Relaxed crystal structures

GaGeSb (Imma), relaxed in r2SCAN+rVV10:
{"group": "Imma", "cell": {"a": 4.236, "b": 4.238, "c": 17.975}, "sites": [["Ge", "4e", 0, 0.25, 0.037], ["Sb", "4e", 0, 0.25, 0.3726], ["Ga", "4e", 0, 0.25, 0.7167]]}

GaGe2Sb (Pmma), relaxed in r2SCAN+rVV10:
{"group": "Pmma", "cell": {"a": 4.173, "b": 4.174, "c": 11.803}, "sites": [["Ge", "2e", 0.25, 0, 0.0573], ["Sb", "2f", 0.25, 0.5, 0.1958], ["Ga", "2f", 0.25, 0.5, 0.6661], ["Ge", "2e", 0.25, 0, 0.5588]]}

GaGe3Sb (Imma), relaxed in r2SCAN+rVV10:
{"group": "Imma", "cell": {"a": 4.136, "b": 4.139, "c": 29.294}, "sites": [["Ge", "4e", 0, 0.25, 0.0236], ["Ge", "4e", 0, 0.25, 0.4295], ["Sb", "4e", 0, 0.25, 0.6265], ["Ga", "4e", 0, 0.25, 0.8175], ["Ge", "4e", 0, 0.25, 0.2262]]}

ZnGeSb2 (Pmma), relaxed in r2SCAN+rVV10:
{"group": "Pmma", "cell": {"a": 4.31, "b": 4.313, "c": 12.074}, "sites": [["Ge", "2e", 0.25, 0, 0.0541], ["Sb", "2f", 0.25, 0.5, 0.1858], ["Zn", "2f", 0.25, 0.5, 0.6947], ["Sb", "2e", 0.25, 0, 0.576]]}

GaGeSb (Pmma), relaxed in r2SCAN+rVV10:
{"group": "Pmma", "cell": {"a": 4.275, "b": 4.202, "c": 17.89}, "sites": [["Ge", "2e", 0.25, 0, 0.0357], ["Sb", "2f", 0.25, 0.5, 0.1274], ["Ga", "2f", 0.25, 0.5, 0.7843], ["Sb", "2e", 0.25, 0, 0.6987], ["Ga", "2e", 0.25, 0, 0.3904], ["Ge", "2f", 0.25, 0.5, 0.4624]]}

InGeSb (Pnma), relaxed in r2SCAN+rVV10:
{"group": "Pnma", "cell": {"a": 13.283, "b": 4.368, "c": 6.3}, "sites": [["Ge", "4c", 0.0051, 0.25, 0.1042], ["In", "4c", 0.154, 0.25, 0.3812], ["Sb", "4c", 0.3403, 0.25, 0.1595]]}

HgGeSb2 (Cmmm), relaxed in r2SCAN+rVV10:
{"group": "Cmmm", "cell": {"a": 11.37, "b": 10.434, "c": 4.44}, "sites": [["Hg", "4g", 0.1851, 0, 0], ["Sb", "4i", 0, 0.1822, 0], ["Sb", "4h", 0.3271, 0, 0.5], ["Ge", "4j", 0, 0.3293, 0.5]]}

ZnGeSb2 (P21/m), relaxed in r2SCAN+rVV10:
{"group": "P2_1/m", "cell": {"a": 7.454, "b": 4.314, "c": 7.451, "beta": 109.38}, "sites": [["Zn", "2e", 0.1971, 0.25, 0.815], ["Sb", "2e", 0.6829, 0.25, 0.3], ["Ge", "2e", 0.3081, 0.25, 0.1633], ["Sb", "2e", 0.8213, 0.25, 0.7007]]}

ZnGe2Sb2 (C2/m), relaxed in r2SCAN+rVV10:
{"group": "C2/m", "cell": {"a": 14.105, "b": 4.256, "c": 10.436, "beta": 120.15}, "sites": [["Ge", "4i", 0.297, 0, 0.0662], ["Zn", "4i", 0.1002, 0, 0.2851], ["Ge", "4i", 0.9094, 0, 0.4893], ["Sb", "4i", 0.6999, 0, 0.6767], ["Sb", "4i", 0.4956, 0, 0.8626]]}

InGeSb (Pmn21), relaxed in r2SCAN+rVV10:
{"group": "Pmn2_1", "cell": {"a": 4.381, "b": 13.438, "c": 6.188}, "sites": [["Ge", "2a", 0, 0.069, 0.3933], ["Ge", "2a", 0, 0.9357, 0.1136], ["In", "2a", 0, 0.2241, 0.1307], ["Sb", "2a", 0, 0.4105, 0.3382], ["In", "2a", 0, 0.591, 0.1114], ["Sb", "2a", 0, 0.7702, 0.3485]]}

InGeSb (C2/m), relaxed in r2SCAN+rVV10:
{"group": "I2/m", "cell": {"a": 23.394, "b": 4.371, "c": 7.111, "beta": 92.07}, "sites": [["In", "4i", 0.0693, 0, 0.1327], ["Sb", "4i", 0.0471, 0, 0.7429], ["Sb", "4i", 0.6262, 0, 0.7909], ["In", "4i", 0.6194, 0, 0.1895], ["Ge", "4i", 0.7315, 0, 0.6741], ["Ge", "4i", 0.7278, 0, 0.3131]]}
